Relaxed structures: Pn-3m Cu2O(111) on Pmc21 InGaN2(100) [wurtzite (11-20)]

2 cells of Cu2O(111) on 2 of InGaN2(100), with [10-1] along [010]; the film is strained by +5.0% and −2.5% in the plane and −2.2% along its normal. The learned potential PET-MAD placed the film on the substrate, for up to three pairs of terminations. DFT then relaxed up to 6 Å on each side of the interface, with the rest of the substrate held and the rest of the film rigid, and the same atoms of each slab alone.

The interface (72 Cu, 28 Ga, 28 In, 56 N and 36 O atoms), relaxed in r2SCAN+rVV10:
220
Lattice="0 5.8485 0 -10.8993 0 0 0 0 57.6" pbc="T T F"
N -9.008 2.066 7.203
N -3.558 2.066 7.203
N -6.283 3.784 7.199
N -0.834 3.784 7.199
Ga -10.81 2.215 7.526
Ga -5.36 2.215 7.526
Ga -8.083 3.635 7.526
Ga -2.634 3.635 7.526
In -8.194 0.974 8.838
In -2.745 0.974 8.838
In -5.47 4.876 8.837
In -0.02 4.876 8.837
N -6.027 1.088 8.944
N -0.578 1.088 8.944
N -8.751 4.763 8.944
N -3.301 4.763 8.944
Ga -10.889 2.002 10.616
Ga -5.44 2.002 10.616
N -8.943 2.067 10.566
N -3.494 2.067 10.566
Ga -8.164 3.847 10.616
N -6.217 3.783 10.563
Ga -2.714 3.847 10.616
N -0.767 3.783 10.563
In -8.173 1.012 12.251
In -2.724 1.012 12.251
N -6.003 1.078 12.251
N -0.553 1.078 12.251
In -10.898 4.837 12.251
N -8.728 4.771 12.251
In -5.449 4.837 12.251
N -3.278 4.771 12.251
Ga -10.892 1.987 13.922
Ga -5.442 1.987 13.922
N -8.948 2.085 13.922
N -3.499 2.085 13.922
N -6.223 3.763 13.922
N -0.774 3.763 13.922
Ga -8.167 3.862 13.922
Ga -2.717 3.862 13.922
In -8.173 1.012 15.592
In -2.724 1.012 15.592
N -6.003 1.078 15.592
N -0.553 1.078 15.592
In -10.898 4.837 15.592
N -8.728 4.771 15.592
In -5.449 4.837 15.592
N -3.278 4.771 15.592
Ga -10.892 1.987 17.263
Ga -5.442 1.987 17.263
N -8.948 2.085 17.263
N -3.499 2.085 17.263
N -6.223 3.763 17.263
N -0.774 3.763 17.263
Ga -8.167 3.862 17.263
Ga -2.717 3.862 17.263
In -8.173 1.012 18.933
In -2.724 1.012 18.933
N -6.003 1.078 18.933
N -0.553 1.078 18.933
In -10.898 4.837 18.933
N -8.728 4.771 18.933
In -5.449 4.837 18.933
N -3.278 4.771 18.933
Ga -10.892 1.987 20.604
Ga -5.442 1.987 20.604
N -8.948 2.085 20.604
N -3.499 2.085 20.604
N -6.223 3.763 20.604
N -0.774 3.763 20.604
Ga -8.167 3.862 20.604
Ga -2.717 3.862 20.604
In -8.173 1.012 22.274
In -2.724 1.012 22.274
N -6.003 1.078 22.274
N -0.553 1.078 22.274
In -10.898 4.837 22.274
N -8.728 4.771 22.274
In -5.449 4.837 22.274
N -3.278 4.771 22.274
Ga -10.892 1.987 23.945
Ga -5.442 1.987 23.945
N -8.948 2.085 23.945
N -3.499 2.085 23.945
N -6.223 3.763 23.945
N -0.774 3.763 23.945
Ga -8.167 3.862 23.945
Ga -2.717 3.862 23.945
In -8.166 0.973 25.608
In -2.742 1.043 25.648
N -6 1.071 25.559
N -0.576 1.061 25.562
N -8.744 4.734 25.621
In -5.451 4.839 25.61
N -3.281 4.794 25.615
In -0.017 4.827 25.636
Ga -10.884 1.95 27.201
Ga -5.467 1.984 27.216
N -8.953 2.001 27.295
N -3.525 2.15 27.337
N -0.817 3.718 27.304
Ga -8.198 3.781 27.281
N -6.246 3.759 27.286
Ga -2.748 3.921 27.304
N -6.181 1.001 28.683
N -0.501 0.977 28.76
N -8.824 4.576 28.931
In -5.467 4.87 28.917
N -3.316 4.95 28.903
In -8.313 0.867 29.02
In -2.622 1.173 29.003
In -0.071 4.755 29.003
Cu -5.981 2.076 30.159
Cu -10.772 1.85 30.348
Cu -8.837 3.543 30.548
Cu -3.415 5.112 30.782
O -2.228 2.139 30.873
O -7.704 0.571 31.127
Cu -1.269 3.706 31.166
Cu -6.681 4.873 31.287
Cu -3.89 2.728 31.381
O -0.353 5.319 31.361
Cu -9.447 0.015 31.5
O -5.686 3.303 31.502
O -9.026 2.906 32.364
O -3.62 5.564 32.619
Cu -7.991 1.514 33.129
Cu -10.726 2.643 33.082
Cu -2.59 1.151 33.207
Cu -0.295 5.475 33.206
Cu -5.674 2.906 33.287
Cu -8.183 4.285 33.31
Cu -5.324 5.739 33.349
Cu -2.67 4.119 33.351
O -1.586 2.625 33.768
O -7.144 5.792 33.796
O -10.891 5.625 35.028
O -5.442 2.694 35.088
Cu -9.927 1.236 35.592
Cu -4.476 1.238 35.591
Cu -7.203 2.699 35.592
Cu -1.753 2.699 35.591
Cu -9.926 4.162 35.591
Cu -4.477 4.16 35.592
Cu -7.203 5.623 35.591
Cu -1.754 5.624 35.592
O -8.963 2.699 36.15
O -3.514 5.623 36.15
O -1.809 2.699 37.425
O -7.258 5.623 37.425
Cu -6.293 1.236 37.985
Cu -0.843 1.238 37.983
Cu -9.019 2.699 37.984
Cu -3.57 2.699 37.985
Cu -6.293 4.162 37.983
Cu -0.844 4.16 37.985
Cu -9.02 5.624 37.985
Cu -3.57 5.623 37.984
O -5.33 2.699 38.543
O -10.78 5.623 38.543
O -9.075 2.699 39.818
O -3.625 5.623 39.818
Cu -8.109 1.238 40.376
Cu -2.66 1.236 40.378
Cu -10.836 2.699 40.377
Cu -5.386 2.699 40.377
Cu -8.11 4.16 40.378
Cu -2.659 4.162 40.376
Cu -10.836 5.623 40.377
Cu -5.387 5.624 40.377
O -1.697 2.699 40.936
O -7.147 5.623 40.936
O -5.442 2.699 42.211
O -10.891 5.623 42.211
Cu -9.927 1.236 42.77
Cu -4.476 1.238 42.769
Cu -7.203 2.699 42.77
Cu -1.753 2.699 42.77
Cu -9.926 4.162 42.769
Cu -4.477 4.16 42.77
Cu -7.203 5.623 42.77
Cu -1.754 5.624 42.77
O -8.963 2.699 43.328
O -3.514 5.623 43.328
O -1.809 2.699 44.604
O -7.258 5.623 44.604
Cu -6.293 1.236 45.163
Cu -0.843 1.238 45.162
Cu -9.019 2.699 45.162
Cu -3.57 2.699 45.163
Cu -6.293 4.162 45.162
Cu -0.844 4.16 45.163
Cu -9.02 5.624 45.163
Cu -3.57 5.623 45.162
O -5.33 2.699 45.721
O -10.78 5.623 45.721
O -9.115 2.706 46.967
O -3.665 5.63 46.967
Cu -8.1 1.25 47.443
Cu -2.607 1.234 47.383
Cu -8.057 4.158 47.383
Cu -2.65 4.174 47.443
Cu -10.87 2.707 47.532
Cu -5.653 2.693 47.548
Cu -5.421 5.631 47.532
Cu -0.204 5.618 47.548
O -1.722 2.712 48.055
O -7.172 5.636 48.055
O -5.937 2.691 49.391
O -0.487 5.615 49.391
Cu -2.949 2.556 49.518
Cu -8.399 5.48 49.518
Cu -10.305 1.215 49.803
Cu -4.919 1.208 49.842
Cu -7.748 2.752 49.804
Cu -10.368 4.132 49.842
Cu -4.855 4.14 49.803
Cu -2.298 5.676 49.804
O -9.451 2.686 50.42
O -4.002 5.61 50.42

The strained slab of Pn-3m Cu2O(111) alone (72 Cu and 36 O atoms), relaxed in r2SCAN+rVV10:
108
Lattice="0 5.8485 0 -10.8993 0 0 0 0 33.6" pbc="T T F"
O -1.332 2.811 6.735
O -6.782 5.525 6.738
Cu -5.872 1.126 7.308
Cu -0.424 1.361 7.307
Cu -3.024 2.625 7.365
Cu -5.93 4.054 7.36
Cu -0.483 4.283 7.358
Cu -8.474 5.713 7.367
Cu -2.369 0.016 7.674
Cu -7.816 2.471 7.675
O -4.848 2.599 7.754
O -10.3 5.737 7.753
O -9.071 2.72 9.09
O -3.622 5.622 9.093
Cu -5.156 2.662 9.598
Cu -10.606 5.678 9.597
Cu -10.808 2.733 9.673
Cu -8.124 4.166 9.711
Cu -2.673 4.177 9.711
Cu -5.359 5.609 9.675
Cu -2.726 1.241 9.81
Cu -8.179 1.253 9.812
O -1.676 2.713 10.206
O -7.127 5.63 10.206
O -5.456 2.711 11.428
O -0.006 5.633 11.428
Cu -9.937 1.247 12.018
Cu -4.486 1.249 12.017
Cu -7.214 2.71 12.018
Cu -1.763 2.71 12.018
Cu -9.936 4.173 12.017
Cu -4.487 4.171 12.018
Cu -7.213 5.635 12.018
Cu -1.764 5.635 12.018
O -8.974 2.71 12.576
O -3.524 5.634 12.576
O -1.819 2.71 13.852
O -7.268 5.635 13.852
Cu -6.304 1.247 14.411
Cu -0.853 1.249 14.41
Cu -9.03 2.71 14.41
Cu -3.58 2.71 14.411
Cu -6.303 4.173 14.41
Cu -0.854 4.171 14.411
Cu -9.03 5.635 14.411
Cu -3.58 5.635 14.41
O -5.341 2.71 14.969
O -10.79 5.634 14.969
O -9.085 2.71 16.244
O -3.635 5.635 16.244
Cu -8.12 1.249 16.802
Cu -2.671 1.247 16.804
Cu -10.847 2.71 16.804
Cu -5.397 2.71 16.803
Cu -8.12 4.171 16.804
Cu -2.67 4.173 16.802
Cu -10.846 5.635 16.803
Cu -5.397 5.635 16.804
O -1.708 2.71 17.362
O -7.157 5.634 17.362
O -5.452 2.71 18.637
O -0.002 5.635 18.637
Cu -9.937 1.247 19.197
Cu -4.486 1.249 19.195
Cu -7.214 2.71 19.197
Cu -1.763 2.71 19.196
Cu -9.936 4.173 19.195
Cu -4.487 4.171 19.197
Cu -7.213 5.635 19.196
Cu -1.764 5.635 19.197
O -8.974 2.71 19.755
O -3.524 5.634 19.755
O -1.819 2.71 21.03
O -7.268 5.635 21.03
Cu -6.304 1.247 21.589
Cu -0.853 1.249 21.588
Cu -9.03 2.71 21.589
Cu -3.58 2.71 21.589
Cu -6.303 4.173 21.588
Cu -0.854 4.171 21.589
Cu -9.03 5.635 21.589
Cu -3.58 5.635 21.589
O -5.341 2.71 22.147
O -10.79 5.634 22.147
O -9.125 2.717 23.393
O -3.675 5.641 23.393
Cu -2.618 1.245 23.809
Cu -8.067 4.169 23.809
Cu -8.11 1.261 23.869
Cu -2.66 4.185 23.869
Cu -10.88 2.718 23.959
Cu -5.664 2.704 23.974
Cu -5.431 5.642 23.959
Cu -0.214 5.629 23.974
O -1.733 2.723 24.481
O -7.182 5.647 24.481
O -5.947 2.702 25.817
O -0.498 5.626 25.817
Cu -2.96 2.567 25.944
Cu -8.409 5.491 25.944
Cu -10.315 1.226 26.229
Cu -7.758 2.763 26.23
Cu -4.865 4.151 26.229
Cu -2.308 5.688 26.23
Cu -4.929 1.219 26.268
Cu -10.379 4.143 26.268
O -9.462 2.697 26.846
O -4.012 5.621 26.846

The interface (72 Cu, 28 Ga, 28 In, 56 N and 36 O atoms), relaxed in r2SCAN+rVV10:
220
Lattice="0 5.8485 0 -10.8993 0 0 0 0 57.6" pbc="T T F"
N -6.009 1.085 7.272
N -0.559 1.085 7.272
N -8.734 4.765 7.273
N -3.285 4.765 7.273
In -8.06 0.889 7.381
In -2.61 0.889 7.381
In -10.787 4.96 7.378
In -5.337 4.96 7.378
Ga -10.898 1.978 8.89
Ga -5.448 1.978 8.89
N -8.953 2.096 8.883
N -3.503 2.096 8.883
N -6.228 3.754 8.881
N -0.779 3.754 8.881
Ga -8.172 3.872 8.89
Ga -2.723 3.872 8.89
In -8.17 1.014 10.59
In -2.72 1.014 10.59
N -5.995 1.08 10.589
N -0.546 1.08 10.589
In -10.895 4.834 10.589
N -8.721 4.769 10.59
In -5.446 4.834 10.589
N -3.271 4.769 10.59
Ga -10.892 1.987 12.25
Ga -5.442 1.987 12.25
N -8.948 2.085 12.25
N -3.499 2.085 12.25
N -6.223 3.763 12.25
N -0.774 3.763 12.25
Ga -8.167 3.862 12.25
Ga -2.717 3.862 12.25
In -8.173 1.012 13.92
In -2.724 1.012 13.92
N -6.003 1.078 13.92
N -0.553 1.078 13.92
In -10.898 4.837 13.92
N -8.728 4.771 13.92
In -5.449 4.837 13.92
N -3.278 4.771 13.92
Ga -10.892 1.987 15.591
Ga -5.442 1.987 15.591
N -8.948 2.085 15.591
N -3.499 2.085 15.591
N -6.223 3.763 15.591
N -0.774 3.763 15.591
Ga -8.167 3.862 15.591
Ga -2.717 3.862 15.591
In -8.173 1.012 17.262
In -2.724 1.012 17.262
N -6.003 1.078 17.262
N -0.553 1.078 17.262
In -10.898 4.837 17.262
N -8.728 4.771 17.262
In -5.449 4.837 17.262
N -3.278 4.771 17.262
Ga -10.892 1.987 18.932
Ga -5.442 1.987 18.932
N -8.948 2.085 18.932
N -3.499 2.085 18.932
N -6.223 3.763 18.932
N -0.774 3.763 18.932
Ga -8.167 3.862 18.932
Ga -2.717 3.862 18.932
In -8.173 1.012 20.603
In -2.724 1.012 20.603
N -6.003 1.078 20.603
N -0.553 1.078 20.603
In -10.898 4.837 20.603
N -8.728 4.771 20.603
In -5.449 4.837 20.603
N -3.278 4.771 20.603
Ga -10.892 1.987 22.273
Ga -5.442 1.987 22.273
N -8.948 2.085 22.273
N -3.499 2.085 22.273
N -6.223 3.763 22.273
N -0.774 3.763 22.273
Ga -8.167 3.862 22.273
Ga -2.717 3.862 22.273
In -8.173 1.012 23.944
In -2.724 1.012 23.944
N -6.003 1.078 23.944
N -0.553 1.078 23.944
In -10.898 4.837 23.944
N -8.728 4.771 23.944
In -5.449 4.837 23.944
N -3.278 4.771 23.944
Ga -10.888 1.999 25.582
Ga -5.439 2.012 25.559
N -8.955 2.104 25.608
N -6.214 3.782 25.62
Ga -2.714 3.827 25.6
N -0.772 3.772 25.646
Ga -8.167 3.876 25.588
N -3.487 2.042 25.654
N -6.076 1.085 27.173
N -8.76 4.849 27.17
In -2.726 0.922 27.349
In -8.228 1.067 27.346
N -0.562 1.056 27.266
N -3.287 4.697 27.277
In -5.452 4.898 27.309
In -0.007 4.822 27.374
Ga -5.516 2.175 28.621
Ga -10.768 2.076 28.75
Ga -8.139 4.022 28.816
Ga -2.783 3.681 28.863
N -3.655 1.931 28.966
N -8.911 2.277 28.982
N -0.849 3.679 29.022
N -6.233 3.863 28.966
O -8.684 5.491 30.027
Cu -4.272 1.214 30.624
Cu -7.86 1.431 30.6
O -3.373 4.217 30.59
Cu -10.287 0.39 30.694
Cu -0.215 3.852 30.801
Cu -5.239 3.72 30.948
Cu -2.208 5.565 31.112
O -1.009 1.126 31.265
Cu -2.334 2.598 31.317
Cu -7.721 4.624 31.413
O -6.91 2.87 31.507
O -4.956 0.706 32.32
O -10.46 3.735 32.575
Cu -6.739 0.645 32.918
Cu -1.069 0.942 33.115
Cu -9.487 2.25 33.129
Cu -4.135 2.201 33.109
Cu -4.096 5.128 33.098
Cu -6.713 3.335 33.246
Cu -9.484 5.185 33.181
Cu -1.298 3.769 33.282
O -8.464 0.795 33.681
O -3.123 3.674 33.703
O -1.31 0.806 34.944
O -6.757 3.74 35.028
Cu -8.518 0.807 35.516
Cu -3.069 0.807 35.517
Cu -5.791 2.27 35.516
Cu -0.342 2.268 35.517
Cu -8.518 3.732 35.517
Cu -3.068 3.732 35.516
Cu -5.792 5.193 35.517
Cu -0.341 5.194 35.516
O -4.829 0.807 36.075
O -10.278 3.731 36.075
O -8.573 0.807 37.35
O -3.124 3.732 37.35
Cu -10.335 0.807 37.91
Cu -4.885 0.807 37.909
Cu -7.609 2.268 37.91
Cu -2.158 2.27 37.908
Cu -10.334 3.732 37.909
Cu -4.885 3.732 37.91
Cu -7.608 5.194 37.908
Cu -2.159 5.193 37.91
O -1.196 0.807 38.468
O -6.645 3.731 38.468
O -4.94 0.807 39.743
O -10.39 3.732 39.743
Cu -6.702 0.807 40.303
Cu -1.252 0.807 40.302
Cu -9.424 2.27 40.301
Cu -3.975 2.268 40.303
Cu -6.701 3.732 40.302
Cu -1.252 3.732 40.303
Cu -9.425 5.193 40.303
Cu -3.974 5.194 40.301
O -8.462 0.807 40.861
O -3.012 3.731 40.861
O -1.307 0.807 42.136
O -6.757 3.732 42.136
Cu -8.518 0.807 42.695
Cu -3.069 0.807 42.695
Cu -5.791 2.27 42.694
Cu -0.342 2.268 42.696
Cu -8.518 3.732 42.695
Cu -3.068 3.732 42.695
Cu -5.792 5.193 42.696
Cu -0.341 5.194 42.694
O -4.829 0.807 43.253
O -10.278 3.731 43.253
O -8.573 0.807 44.529
O -3.124 3.732 44.529
Cu -10.335 0.807 45.088
Cu -4.885 0.807 45.087
Cu -7.609 2.268 45.088
Cu -2.158 2.27 45.087
Cu -10.334 3.732 45.087
Cu -4.885 3.732 45.088
Cu -7.608 5.194 45.087
Cu -2.159 5.193 45.088
O -1.196 0.807 45.646
O -6.645 3.731 45.646
O -4.98 0.814 46.892
O -10.43 3.738 46.892
Cu -3.922 2.266 47.308
Cu -9.372 5.19 47.308
Cu -9.415 2.282 47.368
Cu -3.965 5.206 47.368
Cu -6.736 0.815 47.457
Cu -1.519 0.801 47.473
Cu -6.968 3.726 47.473
Cu -1.286 3.739 47.457
O -8.487 0.82 47.98
O -3.037 3.744 47.98
O -1.802 0.799 49.316
O -7.252 3.723 49.316
Cu -9.714 0.664 49.443
Cu -4.264 3.588 49.443
Cu -3.613 0.86 49.729
Cu -0.721 2.248 49.728
Cu -9.063 3.785 49.729
Cu -6.17 5.172 49.728
Cu -6.234 2.24 49.767
Cu -0.784 5.164 49.767
O -5.317 0.794 50.345
O -10.766 3.718 50.345
